Relaxed point defects in LuRhO3 (Pnma)

Each is one defect in a periodic cell, named by the atoms that it adds and removes. Nearby atoms may have rearranged, and its site needn't be the most stable one. Unless it was free, the lattice is the bulk crystal's, which may come from another functional.

One Lu vacancy (Lu15O48Rh16, charge -3), loosely relaxed in r2SCAN:
79
Lattice="0 0 10.3541 -5.6865 -7.5125 5.177 5.6865 -7.5125 5.177" pbc="T T T"
Rh -2.817 -3.748 2.598
Lu -0.458 -1.711 2.745
O 1.014 -3.307 3.434
O -1.677 -3.109 4.174
O -0.417 -5.635 4.433
Rh -0.013 -3.757 5.148
Rh -5.667 -7.515 5.194
Lu -2.434 -5.635 5.416
Lu 3.441 -5.637 5.459
O -3.787 -7.244 5.93
O 0.323 -1.897 5.914
O 1.773 -7.014 6.062
O 1.777 -4.252 6.058
O -1.081 -7.034 6.839
O -1.082 -4.235 6.838
O 4.628 -7.091 6.876
O -2.537 -9.419 7.04
O 3.171 -9.404 7.028
Lu 0.464 -5.632 7.569
Rh -2.888 -7.491 7.739
Rh 2.84 -7.522 7.746
Lu -0.51 -9.396 7.927
Lu -0.51 -1.873 7.927
O -3.092 -5.635 8.443
O 2.5 -5.635 8.441
O 1.073 -10.774 8.654
O 1.044 -7.997 8.666
O 1.042 -3.277 8.663
O -4.501 -8.111 8.803
O -1.767 -10.788 9.439
O -1.798 -3.274 9.447
O -1.8 -7.994 9.45
O 3.88 -7.903 9.487
O -0.28 -13.148 9.634
O -0.315 -5.635 9.6
Lu -3.327 -9.445 10.192
Lu 2.36 -9.389 10.191
Rh 0.019 -11.268 10.37
Rh -5.659 -7.484 10.37
Rh -0.019 -7.503 10.356
Lu -2.394 -5.635 10.445
Rh -0.017 -3.766 10.355
Lu 3.359 -5.636 10.452
O 1.9 -11.538 11.106
O 0.313 -9.37 11.079
O 0.314 -1.9 11.08
O -3.911 -6.995 11.305
O 1.762 -6.997 11.262
O 1.763 -4.272 11.26
O -1.102 -6.966 11.996
O -1.099 -4.3 11.996
O -1.058 -11.693 12.052
O 4.624 -7.023 12.068
O -2.515 -9.379 12.205
O 3.15 -9.364 12.218
Lu 0.478 -5.634 12.791
Rh -2.846 -11.261 12.921
Rh 2.798 -11.292 12.916
Rh -2.818 -7.522 12.951
Rh 2.828 -7.485 12.95
Rh 2.828 -3.785 12.95
Lu -0.458 -9.559 13.098
O -3.146 -5.635 13.71
O -4.612 -8.012 13.833
O 1.015 -7.964 13.789
O 2.517 -5.635 13.753
O 1.184 -10.673 13.979
O -1.677 -8.164 14.527
O 3.917 -7.992 14.62
O -1.808 -10.883 14.664
O -0.303 -13.149 14.883
Lu -3.326 -9.395 15.368
Lu 2.36 -9.341 15.369
Rh 0.028 -11.301 15.545
Rh -0.015 -7.515 15.501
O 0.323 -9.374 16.267
O 1.778 -11.783 16.48
O -1.063 -11.76 17.242
Lu 0.505 -13.146 17.958

One Rh vacancy (Lu16O48Rh15, charge -3), loosely relaxed in r2SCAN:
79
Lattice="0 0 10.3541 -5.6865 -7.5125 5.177 5.6865 -7.5125 5.177" pbc="T T T"
Lu -0.468 -1.777 2.555
O 1.07 -3.19 3.494
O -1.72 -3.136 4.201
O -0.333 -5.621 4.452
Rh 0.002 -7.514 5.177
Rh -0.005 -3.734 5.172
Rh 0.001 -0.001 5.176
Lu 3.479 -5.861 5.341
Lu -2.396 -5.71 5.325
O 0.297 -1.879 5.972
O -3.819 -7.14 6.118
O 1.769 -7.079 6.111
O 1.813 -4.296 6.055
O -1.155 -4.371 6.761
O 4.546 -7.155 6.922
O -0.99 -7.124 6.922
O -2.526 -9.399 7.011
O 3.106 -9.387 7.07
Lu 0.492 -5.605 7.543
Rh -2.791 -7.521 7.789
Rh 2.808 -7.505 7.842
Rh -2.843 -3.757 7.762
Rh 2.844 -3.757 7.763
Lu -0.488 -9.383 7.924
Lu -0.479 -1.668 8.101
O -3.191 -5.632 8.48
O 2.479 -5.614 8.525
O -4.643 -7.942 8.623
O 1.056 -3.222 8.648
O 1.088 -10.751 8.699
O 1.049 -8.042 8.706
O -1.731 -10.678 9.397
O -1.75 -3.217 9.423
O -1.777 -8 9.508
O -0.356 -5.679 9.537
O 3.831 -7.852 9.57
O -0.237 -13.073 9.753
Lu -3.358 -9.383 10.192
Lu 2.364 -9.357 10.21
Rh 0.011 -3.811 10.322
Rh -0.01 -11.216 10.382
Rh 0.003 -7.514 10.353
Lu -2.36 -5.676 10.494
Lu 3.36 -5.646 10.514
O 0.239 -1.954 10.95
O -3.831 -7.173 11.139
O 0.36 -9.35 11.167
O 1.776 -7.023 11.204
O 1.754 -11.811 11.277
O 1.735 -4.347 11.306
O -1.041 -6.994 12.005
O -1.087 -4.282 12.002
O -1.055 -11.806 12.056
O 4.647 -7.085 12.082
O -2.476 -9.413 12.18
O 3.194 -9.394 12.225
Lu 0.481 -13.357 12.606
Lu 0.492 -5.643 12.781
Rh -2.805 -7.522 12.866
Rh 2.796 -7.505 12.919
Rh -2.842 -3.757 12.939
Lu -0.488 -9.418 13.161
O -3.102 -5.639 13.633
O 2.529 -5.627 13.694
O -4.543 -7.871 13.784
O 0.999 -7.909 13.789
O 1.155 -10.659 13.941
O -1.808 -10.728 14.646
O -1.767 -7.944 14.598
O 3.821 -7.888 14.59
O -0.296 -13.148 14.733
Lu 2.398 -9.322 15.378
Lu -3.476 -9.167 15.364
Rh 0.007 -11.293 15.532
O 0.337 -9.407 16.254
O 1.726 -11.89 16.498
O -1.068 -11.838 17.21
Lu 0.472 -13.248 18.147
Rh -2.842 -11.269 18.118

One interstitial O atom (Lu16O49Rh16, charge -2), loosely relaxed in r2SCAN:
81
Lattice="0 0 10.3541 -5.6865 -7.5125 5.177 5.6865 -7.5125 5.177" pbc="T T T"
Rh 2.798 -3.72 2.63
Lu -0.476 -1.801 2.687
O 0.944 -3.326 3.453
O -1.71 -3.137 3.757
O -0.282 -5.63 4.597
Rh -0.001 -7.521 5.202
Lu -2.452 -5.712 5.209
Lu 3.318 -5.702 5.341
Rh 0.128 -3.813 5.48
O 2.079 -4.01 5.863
O -1.942 -3.762 5.875
O -3.902 -7.157 6.029
O 0.369 -1.844 6.005
O 1.745 -6.985 6.127
O -1.186 -6.938 6.791
O 3.135 -9.351 6.899
O 4.638 -7.118 6.888
O -2.508 -9.385 7.106
O -0.206 -4.029 7.368
Lu 0.486 -5.899 7.727
Rh -2.865 -7.51 7.774
Rh 2.835 -7.542 7.775
Lu -0.441 -9.438 7.929
Lu -0.457 -1.958 7.995
O -3.195 -5.618 8.387
O 2.536 -5.629 8.498
O 1.106 -10.769 8.676
O -4.618 -8.012 8.728
O 1.05 -7.999 8.681
O 1.324 -2.981 8.911
O -1.705 -10.611 9.347
O -1.813 -3.346 9.365
O 3.834 -7.971 9.521
O -1.809 -7.888 9.505
O -0.381 -13.14 9.576
O -0.293 -5.664 9.701
Lu 2.54 -9.615 10.203
Lu -3.338 -9.393 10.189
Rh -0.053 -11.282 10.333
Rh 0.01 -3.732 10.31
Rh 0.03 -7.546 10.423
Rh 5.636 -7.518 10.394
Lu -2.391 -5.678 10.399
Lu 3.24 -5.59 10.549
O 0.294 -1.867 11.026
O 0.406 -9.44 11.092
O -3.917 -7.05 11.229
O 1.51 -11.988 11.329
O 1.714 -4.222 11.325
O 1.669 -6.891 11.399
O -1.198 -4.352 11.825
O -1.133 -11.848 11.976
O 4.492 -6.896 11.977
O -2.487 -9.374 12.205
O -0.979 -7.127 12.153
O 3.136 -9.299 12.291
Lu 0.401 -13.187 12.842
Rh 2.717 -11.256 12.788
Rh -2.841 -11.23 12.936
Rh -2.853 -7.502 12.906
Lu 0.403 -5.474 12.861
Rh 2.797 -7.465 12.982
Lu -0.476 -9.356 13.092
O -3.151 -5.589 13.544
O -4.74 -7.797 13.711
O 2.463 -5.592 13.717
O 0.951 -10.877 13.843
O 1.116 -8.089 13.951
O -1.766 -7.95 14.6
O 3.868 -8.002 14.649
O -1.822 -10.732 14.651
O -0.414 -13.166 14.828
Lu 2.333 -9.505 15.274
Rh -0.083 -11.286 15.529
Lu -3.271 -9.268 15.465
Rh 5.655 -7.509 15.487
O 0.317 -9.428 16.247
O 1.668 -11.862 16.301
O -1.083 -11.682 17.288
Lu 0.458 -13.158 17.912
Rh 2.785 -11.232 17.903

One interstitial O atom (Lu16O49Rh16, charge -1, atomic moments summing to 1 μB), relaxed in r2SCAN:
81
Lattice="0 0 10.3541 -5.6865 -7.5125 5.177 5.6865 -7.5125 5.177" pbc="T T T"
Rh 2.812 -3.723 2.625
Lu -0.432 -1.755 2.638
O 0.986 -3.294 3.458
O -1.598 -3.073 3.8
O -0.327 -5.628 4.56
Rh -0.005 -7.514 5.201
Lu -2.487 -5.785 5.228
Lu 3.311 -5.683 5.331
Rh 0.021 -3.776 5.384
O -2.036 -3.793 5.842
O 1.976 -4.03 5.882
O -3.906 -7.215 6.037
O 0.33 -1.841 5.969
O 1.746 -6.987 6.118
O -1.171 -6.939 6.804
O 3.151 -9.366 6.933
O 4.634 -7.122 6.88
O -2.496 -9.386 7.109
O -0.267 -4.01 7.255
Lu 0.497 -5.874 7.713
Rh -2.855 -7.513 7.781
Rh 2.834 -7.538 7.772
Lu -0.437 -9.447 7.953
Lu -0.465 -1.927 7.991
O -3.196 -5.621 8.403
O 2.538 -5.629 8.488
O 1.14 -10.764 8.709
O -4.616 -7.981 8.728
O 1.043 -7.981 8.667
O 1.292 -3.013 8.873
O -1.806 -3.328 9.349
O -1.718 -10.641 9.376
O -1.81 -7.898 9.511
O 3.821 -7.915 9.53
O -0.375 -13.141 9.587
O -0.305 -5.669 9.68
Lu 2.531 -9.553 10.197
Lu -3.342 -9.391 10.19
Rh -0.039 -11.289 10.349
Rh 0.004 -3.749 10.297
Rh 0.026 -7.546 10.413
Rh 5.635 -7.507 10.397
Lu -2.391 -5.681 10.415
Lu 3.25 -5.597 10.543
O 0.294 -1.883 10.987
O 0.415 -9.439 11.09
O -3.924 -7.04 11.241
O 1.726 -4.212 11.306
O 1.477 -12.037 11.376
O 1.675 -6.9 11.383
O -1.181 -4.363 11.837
O -1.138 -11.848 11.982
O 4.502 -6.906 11.99
O -0.979 -7.142 12.147
O -2.496 -9.384 12.203
O 3.136 -9.311 12.283
Rh 2.72 -11.272 12.79
Lu 0.417 -5.51 12.837
Lu 0.384 -13.212 12.873
Rh -2.855 -11.241 12.919
Rh -2.849 -7.512 12.91
Rh 2.798 -7.469 12.976
Lu -0.468 -9.362 13.087
O -3.148 -5.602 13.561
O -4.731 -7.805 13.714
O 2.466 -5.594 13.705
O 0.997 -10.842 13.872
O 1.109 -8.074 13.944
O -1.804 -10.767 14.629
O -1.767 -7.98 14.605
O 3.865 -7.984 14.647
O -0.387 -13.142 14.866
Lu 2.342 -9.479 15.292
Rh -0.054 -11.269 15.55
Lu -3.268 -9.321 15.459
Rh 5.655 -7.511 15.481
O 0.323 -9.403 16.264
O 1.708 -11.81 16.372
O -1.066 -11.677 17.291
Lu 0.462 -13.161 17.926
Rh 2.842 -11.241 17.978

One interstitial Lu atom (Lu17O48Rh16, charge +3), loosely relaxed in r2SCAN:
81
Lattice="0 0 10.3541 -5.6865 -7.5125 5.177 5.6865 -7.5125 5.177" pbc="T T T"
Lu -0.428 -1.888 2.608
O 1.14 -3.222 3.518
O -1.776 -3.26 4.244
O -0.318 -5.609 4.449
Rh -0.024 -7.473 5.169
Rh 0.143 -3.802 5.165
Lu 3.337 -5.697 5.335
Lu -2.402 -5.546 5.28
O 0.513 -1.89 6.037
O 1.768 -7.054 6.062
O -3.943 -6.865 6.131
O 1.802 -4.33 6.105
O -1.165 -6.86 6.757
O -2.593 -9.399 6.987
O 3.145 -9.403 7.015
O 4.666 -7.097 6.956
O -0.97 -3.964 6.953
Lu 0.465 -5.614 7.59
Rh -2.851 -7.489 7.728
Rh 2.823 -7.525 7.725
Lu -0.614 -9.415 7.784
Rh -2.857 -3.828 7.868
O 2.521 -5.657 8.45
O 0.933 -10.878 8.511
O 0.933 -7.931 8.505
O -3.172 -5.697 8.503
Lu -0.389 -1.89 8.454
O -4.564 -8.038 8.671
O 1.174 -3.318 8.773
O -1.726 -8.03 9.347
O -1.761 -10.798 9.392
O 3.891 -8.014 9.442
O -0.303 -13.141 9.628
O -0.306 -5.652 9.629
O -1.822 -3.397 9.612
Lu 1.895 -9.407 9.724
Lu -3.215 -9.373 10.174
Rh -0.036 -11.289 10.326
Rh -5.547 -7.486 10.337
Rh -0.036 -7.507 10.321
Rh 0.039 -14.949 10.412
Rh 0.032 -3.843 10.412
Lu 3.281 -5.732 10.467
Lu -2.352 -5.582 10.509
O 0.37 -1.884 10.976
O 0.238 -9.396 11.052
Lu 4.174 -9.406 11.057
O 1.858 -11.537 11.206
O 1.831 -7.21 11.232
O -3.833 -7.039 11.22
O 1.748 -4.392 11.303
O -1.082 -11.802 11.978
O -1.093 -6.991 11.964
O 4.715 -7.329 12.122
O -1.013 -4.18 12.138
O -2.482 -9.405 12.232
Lu 0.474 -13.103 12.797
O 3.148 -9.399 12.823
Lu 0.478 -5.703 12.78
Rh -2.815 -11.293 12.926
Rh -2.813 -7.513 12.92
Rh 2.832 -3.792 12.916
Rh 2.829 -7.456 13.045
Lu -0.465 -9.403 13.116
O -3.164 -5.637 13.619
O 2.507 -5.588 13.684
O 1.028 -7.927 13.841
O 1.038 -10.862 13.854
O -4.516 -7.965 13.942
O -1.733 -10.802 14.577
O -1.748 -7.981 14.584
O -0.322 -13.19 14.812
O 3.888 -7.892 14.773
Lu -3.238 -9.402 15.315
Lu 2.321 -9.375 15.346
Rh -0.019 -11.325 15.529
O 0.275 -9.401 16.178
O 1.728 -11.822 16.461
O -1.16 -11.936 17.124
Lu 0.468 -13.21 17.944
Rh 2.823 -11.283 18.076

One interstitial Lu atom (Lu17O48Rh16, charge +2, atomic moments summing to 1 μB), loosely relaxed in r2SCAN:
81
Lattice="0 0 10.3541 -5.6865 -7.5125 5.177 5.6865 -7.5125 5.177" pbc="T T T"
Lu -0.441 -1.881 2.622
O 1.142 -3.221 3.49
O -1.797 -3.245 4.226
O -0.324 -5.607 4.441
Rh -0.034 -7.471 5.174
Rh 0.156 -3.8 5.159
Lu 3.344 -5.701 5.34
Lu -2.392 -5.511 5.288
O 0.52 -1.892 6.035
O 1.755 -7.032 6.05
O -3.932 -6.84 6.128
O 1.841 -4.313 6.111
O -1.161 -6.826 6.76
O -0.98 -3.95 6.945
O -2.58 -9.401 6.969
O 3.129 -9.403 7.005
O 4.658 -7.097 6.957
Lu 0.474 -5.586 7.58
Rh -2.842 -7.487 7.715
Rh 2.801 -7.526 7.72
Lu -0.615 -9.421 7.788
Rh -2.862 -3.824 7.875
O 0.925 -10.874 8.514
O 0.916 -7.932 8.501
O -3.169 -5.699 8.511
O 2.521 -5.658 8.461
Lu -0.399 -1.884 8.454
O -4.56 -8.033 8.638
O 1.167 -3.321 8.763
O -1.726 -8.041 9.331
O -1.765 -10.8 9.39
O 3.856 -8.015 9.432
O -0.299 -13.143 9.624
O -0.308 -5.647 9.619
O -1.819 -3.387 9.62
Lu 1.892 -9.396 9.737
Lu -3.222 -9.368 10.168
Rh -0.036 -11.29 10.327
Rh -5.536 -7.491 10.34
Rh -0.044 -7.505 10.313
Rh 0.046 -14.95 10.418
Rh 0.036 -3.841 10.416
Lu 3.29 -5.771 10.475
Lu -2.347 -5.576 10.519
Lu 4.178 -9.402 11.048
O 0.376 -1.884 10.992
O 0.221 -9.394 11.05
O 1.864 -11.503 11.196
O 1.826 -7.24 11.219
O -3.78 -7.067 11.223
O 1.758 -4.411 11.297
O -1.067 -11.807 11.988
O -1.077 -6.989 11.972
O 4.705 -7.345 12.121
O -1.021 -4.185 12.136
O -2.476 -9.407 12.227
Lu 0.476 -13.121 12.811
O 3.145 -9.396 12.82
Lu 0.481 -5.696 12.787
Rh -2.801 -11.295 12.937
Rh -2.793 -7.513 12.93
Rh 2.839 -3.795 12.908
Lu -0.468 -9.406 13.122
Rh 2.824 -7.454 13.054
O -3.161 -5.636 13.629
O 2.507 -5.584 13.692
O 1.027 -10.86 13.867
O -4.518 -7.959 13.934
O 1.009 -7.934 13.854
O -1.729 -10.791 14.593
O -1.747 -7.997 14.604
O -0.326 -13.194 14.812
O 3.897 -7.896 14.782
Lu -3.242 -9.404 15.309
Lu 2.312 -9.365 15.333
Rh -0.026 -11.331 15.538
O 0.28 -9.401 16.189
O 1.71 -11.854 16.462
O -1.156 -11.967 17.131
Lu 0.476 -13.249 17.937
Rh 2.807 -11.281 18.073

One interstitial Rh atom (Lu16O48Rh17, charge +3), loosely relaxed in r2SCAN:
81
Lattice="0 0 10.3541 -5.6865 -7.5125 5.177 5.6865 -7.5125 5.177" pbc="T T T"
Rh -2.778 -3.734 2.586
Lu -0.384 -1.688 2.596
O 1.126 -3.208 3.465
O -1.393 -3.036 3.972
O -0.31 -5.664 4.456
Rh 0.07 -3.755 5.106
Lu -2.372 -6.227 5.165
Rh -2.678 -3.689 5.207
Lu 3.317 -5.608 5.32
O 0.309 -1.887 5.862
O 1.821 -7.083 6.018
O -3.948 -7.263 6.092
O 1.72 -4.304 6.145
O -1.07 -7.038 6.848
O 4.623 -7.121 6.854
O -1.066 -4.114 6.874
O 3.192 -9.392 7.03
O -2.458 -9.381 7.084
Lu 0.443 -5.661 7.602
Rh 2.822 -7.508 7.734
Rh -2.809 -11.248 7.791
Rh -2.81 -7.522 7.792
Rh 2.827 -3.788 7.778
Lu -0.484 -1.915 7.885
Lu -0.44 -9.468 7.997
O 2.493 -5.651 8.474
O -3.171 -5.638 8.497
O 0.982 -7.868 8.606
O -4.6 -7.912 8.694
O 1.075 -3.256 8.675
O 1.436 -10.638 9.102
O -1.738 -8.061 9.412
O 3.909 -7.792 9.449
O -1.809 -3.262 9.406
O -1.807 -10.827 9.523
O -0.402 -5.625 9.596
O -0.301 -13.117 9.667
Lu -3.32 -9.356 10.22
Lu 2.252 -8.75 10.346
Rh -0.047 -3.773 10.3
Rh -0.094 -7.455 10.355
Rh -0.038 -11.257 10.46
Lu -2.414 -5.65 10.536
Lu 3.338 -5.501 10.477
O 0.269 -1.905 10.943
O 0.251 -9.346 11.13
O -3.861 -7.145 11.216
O 1.79 -4.106 11.229
O 1.684 -6.849 11.302
O 1.572 -11.97 11.475
O -1.147 -4.313 11.917
O -1.102 -7.023 12.045
O 4.51 -6.918 11.954
O -1.109 -11.842 12.067
O -2.512 -9.45 12.232
O 3.108 -9.345 12.288
Lu 0.449 -5.582 12.786
Lu 0.429 -13.288 12.886
Rh -2.85 -7.581 12.906
Rh 2.797 -11.285 12.968
Rh 2.816 -7.443 12.961
Lu -0.474 -9.44 13.15
O -3.148 -5.664 13.571
O 2.497 -5.584 13.672
O 1.066 -7.993 13.849
O -4.692 -7.931 13.755
O 1.118 -10.753 13.96
O -1.746 -8.121 14.603
O 3.923 -7.972 14.559
O -1.745 -10.869 14.669
O -0.265 -13.109 14.905
Lu -3.333 -9.506 15.422
Lu 2.385 -9.301 15.357
Rh 0.05 -7.555 15.544
Rh 5.656 -7.521 15.478
Rh 0.001 -15.005 15.551
Rh 0.058 -11.25 15.627
O 0.379 -9.389 16.33
O 1.73 -11.823 16.597
O -0.919 -11.617 17.392
Lu 0.451 -13.276 17.993

One interstitial Rh atom (Lu16O48Rh17, charge +2, atomic moments summing to 1 μB), loosely relaxed in r2SCAN:
81
Lattice="0 0 10.3541 -5.6865 -7.5125 5.177 5.6865 -7.5125 5.177" pbc="T T T"
Lu -0.403 -1.727 2.624
O 1.124 -3.202 3.451
O -1.462 -3.05 4.001
O -0.249 -5.683 4.416
Rh 0.079 -3.774 5.09
Lu -2.266 -6.198 5.223
Lu 3.331 -5.608 5.314
O 0.294 -1.902 5.88
O 1.855 -7.105 6.005
O -3.913 -7.222 6.081
O 1.732 -4.346 6.138
O -1.349 -4.382 6.552
O -0.999 -7.158 6.907
O 4.63 -7.118 6.858
O 3.2 -9.376 7.016
O -2.465 -9.375 7.065
Lu 0.439 -5.64 7.59
Rh 2.831 -7.498 7.739
Rh -2.801 -11.237 7.78
Rh -2.813 -7.523 7.796
Rh 2.804 -3.782 7.774
Lu -0.496 -1.83 7.902
Lu -0.432 -9.424 7.983
O -3.187 -5.646 8.537
O 2.478 -5.644 8.48
O 0.944 -3.365 8.544
O 1.004 -7.849 8.618
O -4.61 -7.917 8.688
O 1.368 -10.613 9.03
O -1.749 -8.049 9.435
O -1.766 -3.222 9.397
O -1.836 -10.812 9.52
O 3.911 -7.763 9.468
O -0.407 -5.611 9.584
O -0.29 -13.098 9.675
Lu -3.334 -9.352 10.226
Lu 2.27 -8.783 10.332
Rh -0.038 -3.758 10.283
Rh 2.854 -11.249 10.371
Rh -0.083 -7.442 10.357
Rh -0.075 -11.231 10.469
Lu 3.346 -5.503 10.478
Lu -2.402 -5.642 10.559
O 0.287 -1.89 10.961
O 0.251 -9.321 11.139
O -3.855 -7.142 11.236
O 1.804 -4.104 11.205
O 1.704 -6.858 11.295
O 1.475 -11.937 11.557
O -1.111 -4.274 11.928
O -1.094 -6.994 12.038
O 4.565 -6.936 12.001
O -1.123 -11.827 12.094
O -2.513 -9.442 12.23
O 3.112 -9.35 12.297
Lu 0.475 -5.554 12.755
Lu 0.421 -13.298 12.905
Rh -2.825 -7.567 12.922
Rh -2.771 -3.719 12.912
Rh 2.772 -11.291 13.013
Rh 2.827 -7.438 12.959
Lu -0.475 -9.456 13.158
O -3.106 -5.661 13.606
O 2.513 -5.575 13.666
O -4.636 -7.972 13.807
O 1.078 -7.994 13.834
O 1.125 -10.716 14.003
O -1.717 -8.122 14.607
O 3.939 -7.945 14.568
O -1.767 -10.868 14.678
O -0.265 -13.108 14.921
Lu -3.325 -9.496 15.419
Lu 2.408 -9.3 15.35
Rh 0.086 -7.57 15.536
Rh 0.01 -15.005 15.564
Rh 0.053 -11.25 15.64
O 0.407 -9.395 16.332
O 1.728 -11.841 16.576
O -0.91 -11.613 17.407
Lu 0.492 -13.234 18.016
Rh -0.003 -15.017 20.676

O in place of one Lu atom (Lu15O49Rh16, charge +1, atomic moments summing to 1.9 μB), loosely relaxed in r2SCAN:
80
Lattice="0 0 10.3541 -5.6865 -7.5125 5.177 5.6865 -7.5125 5.177" pbc="T T T"
Lu -0.447 -1.913 2.782
O 1.03 -3.378 3.463
O -1.721 -3.193 4.235
O -0.38 -5.642 4.462
Rh -5.624 -7.488 5.191
Lu 3.301 -5.607 5.215
Rh -0.02 -3.772 5.179
Lu -2.419 -5.616 5.38
O -3.775 -7.23 5.947
O 0.305 -1.88 5.878
O 1.777 -7.01 6.068
O 1.782 -4.24 6.062
O 4.648 -6.997 6.841
O -1.104 -7.04 6.856
O -1.104 -4.236 6.863
O -2.559 -9.369 7.1
O 3.19 -9.372 7.062
Lu 0.459 -5.633 7.587
Rh 2.846 -11.252 7.794
Rh -2.911 -7.459 7.759
Rh 2.845 -7.49 7.763
Rh 2.856 -3.786 7.752
Lu -0.492 -9.399 7.921
Lu -0.491 -1.881 7.92
O -3.169 -5.643 8.429
O 2.519 -5.633 8.468
O 1.08 -7.982 8.63
O 1.069 -3.311 8.628
O 1.061 -10.771 8.72
O -4.553 -8.12 8.786
O -1.792 -8.027 9.412
O 3.925 -7.945 9.448
O -1.794 -3.248 9.425
O -1.795 -10.874 9.473
O -0.343 -5.628 9.607
O -0.258 -13.144 9.674
Lu -3.307 -9.45 10.217
Lu 2.374 -9.378 10.231
Rh -0.019 -7.511 10.324
Rh -0.018 -3.748 10.336
Rh 0.022 -11.299 10.398
Rh -5.649 -7.486 10.368
Lu -2.384 -5.62 10.507
Lu 3.304 -5.629 10.485
O 0.305 -9.381 11.062
O 0.311 -1.876 11.08
O 1.875 -11.559 11.157
O 1.775 -7.054 11.233
O -3.911 -7.01 11.301
O 1.748 -4.254 11.254
O -1.056 -11.637 12.041
O -1.133 -6.977 11.959
O -1.101 -4.244 12.009
O 4.662 -7.101 12.089
O -2.52 -9.397 12.237
O 3.126 -9.43 12.286
O -0.441 -13.451 12.674
Lu 0.441 -5.651 12.782
Rh 2.775 -11.336 12.949
Rh 2.831 -7.526 12.935
Rh 2.83 -3.761 12.928
Rh -2.832 -7.529 12.963
Lu -0.448 -9.47 13.101
O 2.519 -5.643 13.595
O -3.156 -5.633 13.685
O 1.006 -7.914 13.784
O -4.6 -8.043 13.893
O 1.161 -10.676 13.99
O -1.689 -8.144 14.543
O -1.794 -10.912 14.661
O 3.899 -7.908 14.669
O -0.263 -13.151 15.033
Lu -3.303 -9.417 15.397
Lu 2.378 -9.323 15.4
Rh 0.037 -11.307 15.547
Rh -0.025 -7.516 15.518
O 0.303 -9.401 16.234
O 1.776 -11.761 16.485
O -1.038 -11.707 17.252
Lu 0.498 -13.145 17.962

O in place of one Lu atom (Lu15O49Rh16, charge -1, atomic moments summing to 1.9 μB), loosely relaxed in r2SCAN:
80
Lattice="0 0 10.3541 -5.6865 -7.5125 5.177 5.6865 -7.5125 5.177" pbc="T T T"
Rh -2.834 -3.748 2.595
Lu -0.464 -1.753 2.712
O 1.003 -3.354 3.417
O -1.693 -3.117 4.176
O -0.413 -5.631 4.448
Rh -0.025 -3.752 5.145
Rh -5.665 -7.517 5.19
Lu 3.421 -5.65 5.416
Lu -2.437 -5.638 5.393
O 0.314 -1.885 5.911
O -3.8 -7.236 5.958
O 1.768 -7.033 6.046
O 1.777 -4.239 6.043
O 4.585 -7.121 6.832
O -1.094 -7.032 6.842
O -1.094 -4.23 6.837
O 3.153 -9.411 7.034
O -2.547 -9.387 7.064
Lu 0.473 -5.63 7.569
Rh 2.829 -7.531 7.732
Rh -2.892 -7.471 7.752
Lu -0.499 -9.383 7.942
Lu -0.496 -1.877 7.942
O -3.078 -5.626 8.436
O 2.526 -5.636 8.437
O 1.068 -10.779 8.666
O 1.038 -7.98 8.658
O 1.044 -3.291 8.65
O -4.49 -8.173 8.805
O -1.74 -10.806 9.418
O -1.803 -8.013 9.435
O -1.802 -3.256 9.438
O 3.874 -7.882 9.477
O -0.34 -5.636 9.585
O -0.259 -13.149 9.66
Lu -3.309 -9.492 10.196
Lu 2.363 -9.374 10.19
Rh -5.657 -7.54 10.348
Rh -0.029 -7.501 10.338
Rh -0.024 -3.769 10.335
Rh 0.03 -11.272 10.378
Lu -2.376 -5.63 10.516
Lu 3.308 -5.637 10.469
O 1.883 -11.554 11.139
O 0.312 -9.368 11.065
O 0.314 -1.905 11.055
O 1.753 -6.992 11.246
O 1.759 -4.271 11.246
O -3.937 -6.991 11.301
O -1.116 -11.714 11.993
O -1.111 -6.968 11.987
O 4.614 -7 12.009
O -1.11 -4.289 11.988
O -2.523 -9.376 12.207
O 3.146 -9.385 12.235
Lu 0.469 -5.629 12.8
Rh -2.849 -11.258 12.91
Rh 2.798 -11.295 12.924
Rh -2.833 -7.521 12.944
Rh 2.831 -7.486 12.929
Rh 2.835 -3.778 12.931
Lu -0.462 -9.497 13.077
O 0.252 -13.133 13.474
O -3.148 -5.635 13.698
O 2.542 -5.632 13.697
O -4.608 -8.01 13.838
O 1 -7.906 13.771
O 1.196 -10.599 13.978
O -1.694 -8.146 14.529
O 3.931 -7.969 14.595
O -1.808 -10.896 14.651
O -0.138 -13.138 14.779
Lu -3.322 -9.401 15.368
Lu 2.375 -9.291 15.377
Rh 0.032 -11.238 15.527
Rh -0.027 -7.511 15.501
O 0.309 -9.377 16.266
O 1.75 -11.784 16.481
O -1.076 -11.789 17.179
Lu 0.495 -13.147 17.985
